Relaxed point defects in SiCGa3N3 (Pmn21)

Each is one defect in a periodic cell, named by the atoms that it adds and removes. Nearby atoms may have rearranged, and its site needn't be the most stable one. Unless it was free, the lattice is the bulk crystal's, which may come from another functional.

One C vacancy (C11Ga36N36Si12, charge +3, atomic moments summing to 0.4 μB), relaxed in r2SCAN:
95
Lattice="0 0 -10.295 9.4362 0 -5.1475 0 -10.9287 0" pbc="T T T"
C 6.267 -10.579 -13.637
N 7.86 -7.764 -13.472
N 6.293 -4.981 -13.469
N 7.878 -2.149 -13.462
Ga 6.27 -8.716 -12.868
Ga 4.71 -5.917 -12.829
Ga 7.864 -5.903 -12.827
Ga 6.259 -3.179 -12.82
Ga 9.435 -3.154 -12.807
Si 7.615 -0.56 -12.83
C 1.589 -0.336 -11.054
C 4.715 -0.332 -11.053
C 7.859 -0.333 -11.038
N 3.148 -8.755 -10.886
N 6.288 -8.752 -10.886
N 1.571 -5.953 -10.886
N 4.718 -5.953 -10.89
N 7.863 -5.958 -10.893
N 3.142 -3.178 -10.88
N 6.29 -3.185 -10.888
Si 3.161 -10.459 -10.378
Si 6.265 -10.451 -10.358
Ga 1.594 -7.768 -10.271
Ga 4.717 -7.768 -10.255
Ga 7.842 -7.767 -10.251
Ga -0.001 -5.009 -10.258
Ga 3.148 -5.008 -10.265
Ga 6.286 -5.014 -10.255
Ga 1.57 -2.208 -10.317
Ga 4.717 -2.2 -10.303
Ga 7.863 -2.234 -10.289
C 3.17 -10.577 -8.489
C 6.294 -10.59 -8.482
N 1.577 -7.764 -8.324
N 4.72 -7.739 -8.315
N 7.856 -7.731 -8.316
N -0.001 -4.964 -8.315
N 3.141 -4.981 -8.323
N 6.29 -4.968 -8.315
N 4.718 -2.172 -8.309
N 7.863 -2.174 -8.31
N 1.556 -2.149 -8.315
Si 4.752 -0.468 -7.781
Si 7.856 -0.466 -7.831
Ga 3.169 -8.714 -7.72
Ga 6.29 -8.719 -7.733
Ga 0 -8.576 -7.655
Ga 1.572 -5.903 -7.68
Ga 4.724 -5.917 -7.681
Ga 7.863 -5.905 -7.68
Ga 3.176 -3.18 -7.674
Ga 6.291 -3.156 -7.674
Si 1.826 -0.562 -7.682
C 1.581 -0.333 -5.892
C 4.724 -0.332 -5.905
C 7.851 -0.336 -5.906
N 0.002 -8.765 -5.728
N 3.153 -8.751 -5.74
N 6.293 -8.756 -5.739
N 1.572 -5.958 -5.746
N 4.72 -5.953 -5.742
N 7.865 -5.953 -5.738
N -0.001 -3.189 -5.732
N 3.146 -3.185 -5.74
N 6.294 -3.178 -5.731
Si 0.001 -10.476 -5.222
Si 3.175 -10.451 -5.211
Si 6.279 -10.46 -5.23
Ga 4.719 -2.2 -5.155
Ga 7.866 -2.208 -5.17
Ga 1.597 -7.768 -5.105
Ga 4.724 -7.768 -5.108
Ga 7.846 -7.768 -5.123
Ga -0.001 -5.021 -5.103
Ga 3.149 -5.014 -5.108
Ga 6.288 -5.008 -5.116
Ga 1.573 -2.234 -5.144
C 0 -10.594 -3.336
C 3.143 -10.589 -3.333
N 1.582 -7.731 -3.17
N 4.718 -7.738 -3.167
N -0.001 -4.969 -3.166
N 3.145 -4.968 -3.168
N 1.573 -2.173 -3.164
N 4.717 -2.172 -3.162
Ga 0.002 -8.689 -2.662
Si 1.582 -0.466 -2.682
Ga 3.149 -8.719 -2.586
Si 4.685 -0.468 -2.635
Ga 1.573 -5.905 -2.533
Ga 0.001 -3.154 -2.53
Ga 3.145 -3.157 -2.528
N 0.002 -8.734 -0.598
N 0.001 -3.178 -0.584
Si 0.002 -10.443 -0.45

One C vacancy (C11Ga36N36Si12, charge -3, atomic moments summing to 0.5 μB), loosely relaxed in r2SCAN:
95
Lattice="0 0 -10.295 9.4362 0 -5.1475 0 -10.9287 0" pbc="T T T"
Si 9.43 -10.56 -15.31
C 6.238 -10.593 -13.645
N 7.873 -7.721 -13.456
N 6.283 -4.955 -13.45
N 7.854 -2.133 -13.47
Si 7.987 -0.267 -13.041
Ga 6.329 -8.743 -12.899
Ga 4.723 -5.92 -12.828
Ga 7.874 -5.923 -12.836
Ga 6.308 -3.103 -12.838
C 1.593 -0.342 -11.089
C 4.721 -0.33 -11.072
C 7.861 -0.327 -11.058
N 3.146 -8.757 -10.893
N 6.29 -8.752 -10.891
N 1.569 -5.963 -10.88
N 4.717 -5.962 -10.881
N 7.862 -5.953 -10.88
N 3.147 -3.197 -10.883
N 6.286 -3.187 -10.888
Si 3.144 -10.487 -10.37
Si 6.305 -10.485 -10.386
Ga 4.716 -7.801 -10.253
Ga 7.878 -7.798 -10.259
Ga 6.292 -5.006 -10.259
Ga 1.571 -2.163 -10.293
Ga 4.717 -2.184 -10.312
Ga 7.862 -2.166 -10.328
Ga 1.549 -7.818 -10.229
Ga 0.001 -5.001 -10.243
Ga 3.14 -5.014 -10.244
C 3.2 -10.594 -8.498
C 6.304 -10.598 -8.497
N 1.565 -7.724 -8.308
N 4.72 -7.737 -8.31
N 7.861 -7.744 -8.304
N 3.15 -4.955 -8.303
N 6.292 -4.972 -8.31
N 0 -4.93 -8.301
N 4.732 -2.173 -8.317
N 7.865 -2.184 -8.322
N 1.582 -2.129 -8.321
Si 1.456 -0.271 -7.884
Ga 0.001 -9.071 -7.786
Ga 3.112 -8.742 -7.751
Si 7.868 -0.454 -7.798
Si 4.728 -0.442 -7.811
Ga 6.291 -8.744 -7.735
Ga 1.561 -5.925 -7.687
Ga 4.712 -5.92 -7.681
Ga 7.866 -5.93 -7.675
Ga 0 -3.065 -7.699
Ga 3.127 -3.105 -7.689
Ga 6.297 -3.138 -7.678
C 1.577 -0.326 -5.905
C 4.716 -0.329 -5.925
C 7.845 -0.341 -5.944
N 3.149 -8.753 -5.742
N 6.293 -8.757 -5.747
N 0.002 -8.745 -5.669
N 1.574 -5.953 -5.732
N 4.72 -5.962 -5.734
N 7.869 -5.962 -5.733
N 0.001 -3.179 -5.745
N 3.151 -3.188 -5.74
N 6.29 -3.196 -5.737
Si 0 -10.471 -5.225
Si 3.132 -10.485 -5.235
Si 6.293 -10.487 -5.224
Ga 1.576 -2.167 -5.178
Ga 4.719 -2.183 -5.165
Ga 1.56 -7.797 -5.11
Ga 4.724 -7.801 -5.106
Ga 7.889 -7.816 -5.081
Ga -0.001 -4.997 -5.116
Ga 3.144 -5.006 -5.11
Ga 6.297 -5.014 -5.097
Ga 7.865 -2.164 -5.146
C 0 -10.619 -3.335
C 3.134 -10.596 -3.346
N 1.578 -7.743 -3.155
N 4.719 -7.737 -3.162
N 0 -4.971 -3.165
N 3.142 -4.972 -3.161
N 1.571 -2.184 -3.174
N 4.703 -2.173 -3.17
Si 4.71 -0.442 -2.661
Ga 0.002 -8.769 -2.562
Ga 3.149 -8.743 -2.586
Si 1.571 -0.453 -2.649
Ga 1.569 -5.93 -2.527
Ga 0.001 -3.137 -2.533
Ga 3.14 -3.138 -2.53
N 0 -8.786 -0.581
N 0 -3.186 -0.595

One C vacancy (C11Ga36N36Si12, charge +1, atomic moments summing to 0.5 μB), loosely relaxed in r2SCAN:
95
Lattice="0 0 -10.295 9.4362 0 -5.1475 0 -10.9287 0" pbc="T T T"
Ga 9.435 -5.008 -15.404
C 6.238 -10.584 -13.651
N 7.927 -7.824 -13.453
N 6.314 -4.996 -13.462
N 7.862 -2.161 -13.478
Si 7.741 -0.473 -12.97
Ga 6.296 -8.728 -12.882
Ga 7.895 -5.958 -12.834
Ga 4.719 -5.914 -12.829
Ga 6.28 -3.167 -12.83
C 4.711 -0.331 -11.058
C 7.877 -0.318 -11.094
C 1.554 -0.313 -11.016
N 3.152 -8.747 -10.889
N 6.29 -8.749 -10.894
N 1.569 -5.956 -10.888
N 7.867 -5.967 -10.894
N 4.714 -5.946 -10.887
N 3.133 -3.174 -10.872
N 6.29 -3.184 -10.892
Si 3.151 -10.456 -10.361
Si 6.282 -10.462 -10.386
Ga 1.584 -7.78 -10.259
Ga 4.723 -7.77 -10.258
Ga 7.873 -7.792 -10.271
Ga 3.139 -5.003 -10.254
Ga 6.296 -5.013 -10.262
Ga 9.433 -5.014 -10.258
Ga 1.561 -2.18 -10.295
Ga 4.716 -2.193 -10.305
Ga 7.866 -2.201 -10.322
C 3.202 -10.563 -8.482
C 6.302 -10.594 -8.503
C 9.427 -10.601 -8.48
N 1.595 -7.755 -8.322
N 4.737 -7.719 -8.316
N 7.873 -7.741 -8.322
N 0.005 -4.956 -8.313
N 6.294 -4.968 -8.318
N 9.435 -4.97 -8.315
N 3.129 -4.949 -8.311
N 4.713 -2.168 -8.313
N 7.859 -2.173 -8.328
N 1.531 -2.067 -8.301
Si 4.741 -0.452 -7.797
Si 7.853 -0.459 -7.825
Ga 0.098 -8.869 -7.738
Ga 3.183 -8.708 -7.726
Ga 6.301 -8.724 -7.744
Ga 1.566 -5.923 -7.681
Ga 4.715 -5.897 -7.684
Ga 7.864 -5.921 -7.683
Ga 0.002 -3.125 -7.672
Ga 3.128 -3.115 -7.68
Ga 6.285 -3.147 -7.686
Ga 9.43 -3.148 -7.681
Si 1.685 -0.371 -7.709
C 1.59 -0.336 -5.853
C 4.709 -0.334 -5.913
C 7.818 -0.349 -5.937
N 0.014 -8.776 -5.738
N 3.155 -8.754 -5.731
N 6.29 -8.756 -5.747
N 9.431 -8.757 -5.728
N 1.571 -5.961 -5.739
N 4.716 -5.952 -5.742
N 7.865 -5.965 -5.736
N 0.004 -3.184 -5.736
N 3.139 -3.183 -5.74
N 6.284 -3.192 -5.74
N 9.434 -3.18 -5.735
Si 9.366 -10.476 -5.334
Si 0.01 -10.478 -5.212
Si 3.158 -10.467 -5.199
Si 6.261 -10.471 -5.239
Ga 4.713 -2.197 -5.16
Ga 7.853 -2.208 -5.177
Ga 1.581 -7.784 -5.109
Ga 4.724 -7.774 -5.111
Ga 7.859 -7.789 -5.1
Ga 3.143 -5.008 -5.112
Ga 6.291 -5.016 -5.112
Ga 1.577 -2.206 -5.138
C 3.135 -10.594 -3.312
N 1.578 -7.742 -3.163
N 4.73 -7.734 -3.168
N 3.146 -4.967 -3.166
N 4.714 -2.18 -3.163
N 1.567 -2.169 -3.144
Ga 0.003 -8.728 -2.608
Ga 3.156 -8.724 -2.584
Si 1.556 -0.451 -2.641
Si 4.69 -0.463 -2.64
Ga 1.572 -5.915 -2.537
Ga 3.139 -3.147 -2.522

One C vacancy (C11Ga36N36Si12, charge -1, atomic moments summing to 0.5 μB), loosely relaxed in r2SCAN:
95
Lattice="0 0 -10.295 9.4362 0 -5.1475 0 -10.9287 0" pbc="T T T"
C 6.202 -10.577 -13.667
N 6.314 -4.978 -13.453
N 7.862 -2.121 -13.485
N 7.937 -7.805 -13.44
Si 7.846 -0.325 -13.077
Ga 6.316 -8.733 -12.892
Ga 7.898 -5.96 -12.831
Ga 4.725 -5.91 -12.827
Ga 6.306 -3.125 -12.841
Ga 9.435 -3.082 -12.837
C 1.569 -0.335 -11.056
C 4.715 -0.333 -11.074
C 7.879 -0.314 -11.109
N 3.151 -8.752 -10.892
N 6.292 -8.747 -10.895
N 1.564 -5.973 -10.879
N 4.714 -5.951 -10.882
N 7.865 -5.965 -10.883
N 3.136 -3.188 -10.873
N 6.289 -3.185 -10.898
Si 3.147 -10.471 -10.371
Si 6.298 -10.475 -10.404
Ga 4.721 -7.784 -10.257
Ga 7.878 -7.798 -10.252
Ga 6.296 -5.008 -10.263
Ga 9.432 -5.003 -10.259
Ga 1.564 -2.169 -10.291
Ga 4.717 -2.189 -10.314
Ga 7.863 -2.173 -10.342
Ga 1.562 -7.815 -10.238
Ga -0.001 -5.009 -10.247
Ga 3.135 -5.011 -10.246
C 3.237 -10.557 -8.497
C 6.308 -10.595 -8.519
C 9.428 -10.618 -8.479
N 1.586 -7.736 -8.31
N 4.738 -7.714 -8.314
N 7.88 -7.75 -8.297
N 6.296 -4.971 -8.315
N 9.435 -4.974 -8.311
N 0.004 -4.936 -8.304
N 3.131 -4.934 -8.303
N 4.718 -2.169 -8.32
N 7.859 -2.186 -8.339
N 1.536 -2.036 -8.305
Si 7.853 -0.465 -7.827
Si 4.746 -0.444 -7.814
Si 1.616 -0.239 -7.775
Ga 0.113 -8.999 -7.707
Ga 3.164 -8.707 -7.737
Ga 6.3 -8.735 -7.743
Ga 1.563 -5.922 -7.679
Ga 4.711 -5.896 -7.682
Ga 7.865 -5.93 -7.673
Ga 3.108 -3.082 -7.689
Ga 6.287 -3.144 -7.688
Ga 9.431 -3.144 -7.683
C 7.798 -0.366 -5.974
C 1.587 -0.33 -5.869
C 4.702 -0.334 -5.929
N 6.289 -8.757 -5.751
N 0.012 -8.755 -5.679
N 9.426 -8.824 -5.677
N 3.152 -8.749 -5.733
N 1.571 -5.956 -5.73
N 4.715 -5.955 -5.737
N 7.869 -5.978 -5.726
N 0.002 -3.18 -5.745
N 3.138 -3.183 -5.745
N 6.28 -3.204 -5.743
N 9.434 -3.187 -5.738
Si 9.348 -10.592 -5.164
Si 0.006 -10.474 -5.213
Si 3.143 -10.475 -5.214
Si 6.26 -10.482 -5.248
Ga 1.574 -2.183 -5.157
Ga 4.713 -2.192 -5.168
Ga 7.85 -2.196 -5.171
Ga 1.571 -7.788 -5.094
Ga 4.725 -7.785 -5.108
Ga 7.876 -7.819 -5.08
Ga 3.141 -5.003 -5.112
Ga 6.295 -5.021 -5.103
C 3.128 -10.596 -3.33
N 4.729 -7.728 -3.163
N 3.144 -4.971 -3.163
N 1.568 -2.182 -3.16
N 4.709 -2.18 -3.172
N 1.572 -7.751 -3.141
Si 4.69 -0.453 -2.658
Ga 0.004 -8.771 -2.552
Ga 3.157 -8.735 -2.584
Si 1.559 -0.457 -2.643
Ga 1.57 -5.926 -2.527
Ga 3.138 -3.144 -2.524

One Ga vacancy (C12Ga35N36Si12, charge -3), loosely relaxed in r2SCAN:
95
Lattice="0 0 -10.295 9.4362 0 -5.1475 0 -10.9287 0" pbc="T T T"
Ga 9.434 -4.989 -15.344
C 6.269 -10.567 -13.63
N 6.282 -4.975 -13.454
N 7.772 -2.11 -13.507
N 7.842 -7.763 -13.45
Si 7.861 -0.492 -12.967
Ga 6.28 -8.736 -12.881
Ga 4.717 -5.901 -12.827
Ga 7.903 -5.895 -12.84
Ga 6.361 -3.126 -12.843
C 1.572 -0.322 -11.061
C 4.716 -0.333 -11.06
C 7.859 -0.327 -11.066
N 3.147 -8.753 -10.89
N 6.284 -8.758 -10.881
N 1.583 -5.962 -10.894
N 4.718 -5.957 -10.882
N 7.856 -5.972 -10.882
N 3.143 -3.191 -10.889
N 6.281 -3.187 -10.888
Si 3.144 -10.479 -10.364
Si 6.296 -10.488 -10.375
Ga 7.907 -2.222 -10.36
Ga 4.717 -7.782 -10.251
Ga 7.865 -7.786 -10.262
Ga 6.302 -5.002 -10.262
Ga 4.713 -2.204 -10.304
Ga 1.571 -7.774 -10.241
Ga 3.138 -5.004 -10.246
Ga 1.546 -2.207 -10.25
C 0 -10.588 -8.488
C 3.167 -10.567 -8.483
C 6.293 -10.596 -8.486
N 1.662 -2.109 -8.361
N 1.594 -7.761 -8.303
N 7.863 -7.751 -8.313
N 4.73 -7.727 -8.308
N -0.001 -5.095 -8.343
N 3.152 -4.974 -8.308
N 6.295 -4.969 -8.313
N 9.435 -5.006 -8.301
N 4.728 -2.175 -8.312
N 7.847 -2.161 -8.304
Si 1.575 -0.491 -7.82
Si 4.716 -0.459 -7.804
Si 7.863 -0.463 -7.791
Ga 0.001 -8.741 -7.744
Ga 3.156 -8.736 -7.734
Ga 6.292 -8.741 -7.736
Ga 9.435 -8.746 -7.734
Ga 1.533 -5.893 -7.692
Ga 4.715 -5.901 -7.679
Ga 7.867 -5.92 -7.677
Ga 3.073 -3.125 -7.696
Ga 6.294 -3.133 -7.676
C 1.577 -0.326 -5.919
C 4.72 -0.333 -5.913
C 7.864 -0.323 -5.913
N 0 -8.761 -5.738
N 3.153 -8.759 -5.734
N 6.289 -8.752 -5.742
N 1.58 -5.973 -5.734
N 4.717 -5.957 -5.734
N 7.851 -5.963 -5.746
N 3.155 -3.187 -5.741
N 6.292 -3.192 -5.741
N 0.001 -3.195 -5.564
Si 0 -10.493 -5.235
Si 3.14 -10.488 -5.227
Si 6.292 -10.479 -5.215
Ga 1.53 -2.22 -5.213
Ga 4.721 -2.204 -5.156
Ga 1.572 -7.787 -5.114
Ga 4.718 -7.782 -5.104
Ga 7.864 -7.775 -5.093
Ga 0 -4.98 -5.136
Ga 3.132 -5 -5.114
Ga 6.297 -5.004 -5.098
Ga 7.888 -2.207 -5.101
C 0 -10.603 -3.341
C 3.143 -10.596 -3.339
N 1.571 -7.751 -3.166
N 4.705 -7.728 -3.16
N 3.138 -4.968 -3.166
N 1.589 -2.16 -3.157
N 4.707 -2.175 -3.164
Si 4.72 -0.459 -2.656
Ga 3.143 -8.741 -2.588
Ga 0.001 -3.148 -2.578
Si 1.574 -0.462 -2.644
Ga 1.566 -5.92 -2.53
Ga 3.141 -3.132 -2.529
N 0 -8.749 -0.593
N -0.001 -3.193 -0.628
Si 0 -10.48 -0.069

One Ga vacancy (C12Ga35N36Si12, charge -2, atomic moments summing to 0.7 μB), loosely relaxed in r2SCAN:
95
Lattice="0 0 -10.295 9.4362 0 -5.1475 0 -10.9287 0" pbc="T T T"
Ga 9.435 -4.973 -15.336
C 6.273 -10.565 -13.634
N 9.433 -5.128 -13.465
N 6.278 -4.974 -13.458
N 7.764 -2.113 -13.495
N 7.842 -7.759 -13.449
Si 7.86 -0.49 -12.975
Ga 6.277 -8.736 -12.881
Ga 6.345 -3.124 -12.851
Ga 4.712 -5.904 -12.829
Ga 7.872 -5.907 -12.831
C 1.574 -0.331 -11.069
C 4.714 -0.334 -11.067
C 7.858 -0.323 -11.073
N 3.143 -8.753 -10.888
N 6.283 -8.759 -10.881
N 1.569 -5.954 -10.888
N 4.713 -5.96 -10.885
N 7.846 -5.977 -10.879
N 3.139 -3.192 -10.896
N 6.276 -3.192 -10.894
Si 3.143 -10.48 -10.366
Si 6.289 -10.487 -10.376
Ga 7.853 -2.192 -10.363
Ga 7.86 -7.796 -10.254
Ga 3.136 -5.003 -10.251
Ga 6.287 -5.005 -10.259
Ga 9.435 -5.047 -10.278
Ga 4.706 -2.2 -10.305
Ga 1.57 -7.774 -10.241
Ga 4.713 -7.784 -10.25
Ga 1.556 -2.201 -10.235
C 0.002 -10.591 -8.494
C 3.162 -10.563 -8.485
C 6.293 -10.595 -8.488
C 9.435 -10.598 -8.497
N 1.594 -7.758 -8.301
N 4.734 -7.726 -8.308
N 7.866 -7.746 -8.309
N 3.155 -4.974 -8.311
N 6.299 -4.967 -8.314
N 9.435 -4.985 -8.311
N 4.737 -2.176 -8.314
N 7.865 -2.167 -8.323
N 1.669 -2.117 -8.347
Si 1.578 -0.493 -7.827
Si 4.714 -0.456 -7.81
Si 7.865 -0.455 -7.8
Ga 0 -8.742 -7.747
Ga 3.161 -8.733 -7.735
Ga 6.293 -8.74 -7.732
Ga 1.56 -5.905 -7.684
Ga 4.721 -5.903 -7.681
Ga 7.865 -5.918 -7.674
Ga 3.089 -3.124 -7.705
Ga 6.297 -3.133 -7.68
C 1.576 -0.322 -5.928
C 4.72 -0.334 -5.919
C 7.864 -0.331 -5.919
N 0 -8.757 -5.741
N 3.155 -8.757 -5.735
N 6.295 -8.752 -5.741
N 1.587 -5.976 -5.733
N 4.722 -5.958 -5.737
N 7.867 -5.953 -5.74
N 3.158 -3.192 -5.748
N 6.298 -3.19 -5.746
N 0 -3.208 -5.512
Si 0 -10.487 -5.24
Si 3.145 -10.484 -5.231
Si 6.292 -10.479 -5.22
Ga 1.58 -2.192 -5.215
Ga 4.727 -2.201 -5.161
Ga 1.576 -7.796 -5.107
Ga 4.724 -7.783 -5.103
Ga 7.868 -7.774 -5.095
Ga 3.145 -5.004 -5.113
Ga 6.298 -5.003 -5.103
Ga 7.883 -2.201 -5.087
C 3.141 -10.595 -3.343
N 1.569 -7.747 -3.162
N 4.703 -7.729 -3.161
N 3.135 -4.967 -3.168
N 1.572 -2.166 -3.178
N 4.698 -2.173 -3.17
Si 1.571 -0.454 -2.654
Si 4.72 -0.455 -2.662
Ga -0.001 -8.746 -2.582
Ga 3.142 -8.74 -2.585
Ga 1.568 -5.918 -2.528
Ga 0.002 -3.141 -2.536
Ga 3.14 -3.132 -2.535
N 0.001 -8.75 -0.591
N 0.003 -3.186 -0.604
Si 0.002 -10.482 -0.079

One Si vacancy (C12Ga36N36Si11, charge -4), loosely relaxed in r2SCAN:
95
Lattice="0 0 -10.295 9.4362 0 -5.1475 0 -10.9287 0" pbc="T T T"
C 6.292 -10.606 -13.64
N 7.857 -7.734 -13.463
N 6.283 -4.97 -13.442
N 7.857 -2.18 -13.448
Ga 6.304 -8.753 -12.899
Si 7.909 -0.429 -12.946
Ga 4.714 -5.924 -12.819
Ga 7.865 -5.929 -12.836
Ga 6.288 -3.126 -12.832
C 1.8 -0.451 -11.158
C 4.775 -0.313 -11.059
C 7.852 -0.341 -11.034
N 3.169 -8.755 -10.886
N 6.307 -8.749 -10.902
N 4.739 -5.968 -10.874
N 7.869 -5.95 -10.886
N 1.61 -5.923 -10.87
N 3.168 -3.205 -10.856
N 6.289 -3.191 -10.887
Si 3.138 -10.514 -10.4
Si 6.311 -10.476 -10.37
Ga 1.544 -7.819 -10.277
Ga 4.727 -7.807 -10.257
Ga 7.877 -7.795 -10.257
Ga -0.001 -5.015 -10.267
Ga 4.713 -2.166 -10.31
Ga 7.864 -2.184 -10.309
Ga 1.545 -2.111 -10.306
Ga 3.164 -5.003 -10.241
Ga 6.298 -5.002 -10.243
C 3.146 -10.608 -8.494
C 6.282 -10.582 -8.507
C 0 -10.631 -8.334
N 1.582 -7.735 -8.316
N 4.721 -7.739 -8.311
N 7.852 -7.742 -8.331
N 0.001 -4.971 -8.313
N 3.156 -4.971 -8.293
N 6.293 -4.964 -8.299
N 1.582 -2.179 -8.3
N 4.731 -2.168 -8.306
N 7.873 -2.199 -8.346
Ga 0.002 -8.8 -7.811
Ga 3.136 -8.754 -7.753
Si 7.845 -0.46 -7.763
Si 1.529 -0.428 -7.8
Si 4.718 -0.434 -7.79
Ga 6.303 -8.749 -7.724
Ga 1.572 -5.929 -7.689
Ga 4.726 -5.924 -7.67
Ga 7.865 -5.943 -7.658
Ga 0.002 -3.127 -7.696
Ga 3.15 -3.127 -7.684
Ga 6.313 -3.114 -7.644
C 7.635 -0.45 -6.012
C 1.584 -0.341 -5.889
C 4.663 -0.313 -5.909
N 3.131 -8.749 -5.756
N 0.002 -3.193 -5.752
N 6.269 -8.754 -5.739
N 0.001 -8.744 -5.738
N 4.701 -5.97 -5.726
N 1.57 -5.95 -5.738
N 7.827 -5.924 -5.723
N 3.149 -3.192 -5.739
N 6.271 -3.204 -5.709
Si 6.301 -10.512 -5.252
Si 0.002 -10.482 -5.23
Si 3.127 -10.476 -5.22
Ga 1.574 -2.184 -5.16
Ga 4.723 -2.166 -5.164
Ga 7.893 -2.11 -5.159
Ga 1.561 -7.795 -5.109
Ga 4.71 -7.808 -5.106
Ga 7.894 -7.82 -5.128
Ga 0.001 -5.002 -5.099
Ga 3.141 -5.003 -5.095
Ga 6.273 -5.002 -5.095
C 3.16 -10.58 -3.359
C 0.005 -10.616 -3.346
N 1.587 -7.74 -3.184
N 4.718 -7.739 -3.162
N 0.001 -4.98 -3.154
N 3.145 -4.963 -3.151
N 1.565 -2.199 -3.197
N 4.707 -2.168 -3.159
Ga 3.135 -8.749 -2.577
Si 1.596 -0.46 -2.615
Si 4.723 -0.433 -2.644
Ga 0.003 -8.786 -2.507
Ga 1.573 -5.941 -2.51
Ga 0.001 -3.131 -2.522
Ga 3.126 -3.114 -2.496
N 0.001 -8.505 -0.676
N 0.001 -3.192 -0.582

One Si vacancy (C12Ga36N36Si11, charge -3, atomic moments summing to 0.5 μB), loosely relaxed in r2SCAN:
95
Lattice="0 0 -10.295 9.4362 0 -5.1475 0 -10.9287 0" pbc="T T T"
C 6.274 -10.602 -13.643
N 7.85 -7.736 -13.462
N 7.854 -2.191 -13.457
N 6.281 -4.974 -13.447
Si 7.848 -0.462 -12.96
Ga 6.292 -8.747 -12.896
Ga 4.71 -5.924 -12.823
Ga 7.863 -5.926 -12.837
Ga 6.281 -3.138 -12.833
C 1.772 -0.437 -11.117
C 4.774 -0.315 -11.059
C 7.871 -0.329 -11.057
N 3.171 -8.756 -10.886
N 6.309 -8.746 -10.901
N 4.74 -5.966 -10.88
N 1.61 -5.925 -10.873
N 7.87 -5.95 -10.888
N 3.172 -3.205 -10.867
N 6.294 -3.185 -10.889
Si 3.145 -10.505 -10.396
Si 6.313 -10.469 -10.377
Ga 1.548 -7.813 -10.281
Ga 4.728 -7.8 -10.259
Ga 7.876 -7.788 -10.253
Ga 0 -5.019 -10.271
Ga 4.716 -2.17 -10.311
Ga 7.869 -2.183 -10.311
Ga 1.558 -2.139 -10.316
Ga 3.166 -5.005 -10.248
Ga 6.299 -5.001 -10.248
C 3.164 -10.602 -8.495
C 6.296 -10.587 -8.507
C 0.003 -10.634 -8.277
N 1.588 -7.736 -8.316
N 4.727 -7.741 -8.313
N 7.861 -7.742 -8.327
N 0.001 -4.977 -8.316
N 3.158 -4.974 -8.299
N 6.296 -4.964 -8.305
N 1.584 -2.191 -8.308
N 4.73 -2.167 -8.308
N 7.872 -2.186 -8.343
Ga 0.002 -8.744 -7.79
Si 1.592 -0.462 -7.809
Si 4.732 -0.437 -7.79
Ga 3.148 -8.745 -7.748
Ga 6.307 -8.747 -7.726
Ga 1.576 -5.925 -7.69
Ga 4.729 -5.924 -7.674
Ga 7.866 -5.938 -7.661
Ga 0.002 -3.14 -7.697
Ga 3.158 -3.139 -7.685
Ga 6.312 -3.12 -7.655
Si 7.852 -0.457 -7.746
C 7.661 -0.437 -5.975
C 1.567 -0.33 -5.906
C 4.661 -0.313 -5.909
N 3.129 -8.746 -5.753
N 0.002 -3.189 -5.753
N 6.267 -8.756 -5.739
N 0.002 -8.749 -5.749
N 4.699 -5.967 -5.731
N 1.568 -5.95 -5.741
N 7.829 -5.926 -5.725
N 3.145 -3.186 -5.74
N 6.267 -3.206 -5.72
Si 6.293 -10.507 -5.252
Si 0.004 -10.473 -5.207
Si 3.124 -10.469 -5.225
Ga 1.571 -2.184 -5.161
Ga 4.723 -2.17 -5.166
Ga 7.88 -2.136 -5.172
Ga 1.562 -7.788 -5.106
Ga 4.711 -7.802 -5.109
Ga 7.89 -7.815 -5.132
Ga 0.001 -5.002 -5.101
Ga 3.14 -5.002 -5.1
Ga 6.272 -5.006 -5.101
C 3.143 -10.588 -3.356
C 0.003 -10.61 -3.33
N 1.578 -7.742 -3.18
N 4.712 -7.742 -3.164
N 0.001 -4.976 -3.157
N 3.143 -4.964 -3.158
N 1.567 -2.186 -3.192
N 4.708 -2.167 -3.162
Ga 3.131 -8.747 -2.578
Si 1.584 -0.455 -2.601
Si 4.709 -0.437 -2.644
Ga 0.001 -8.775 -2.488
Ga 1.572 -5.938 -2.514
Ga 0.001 -3.132 -2.527
Ga 3.129 -3.121 -2.508
N 0.001 -8.536 -0.643
N 0.002 -3.194 -0.587
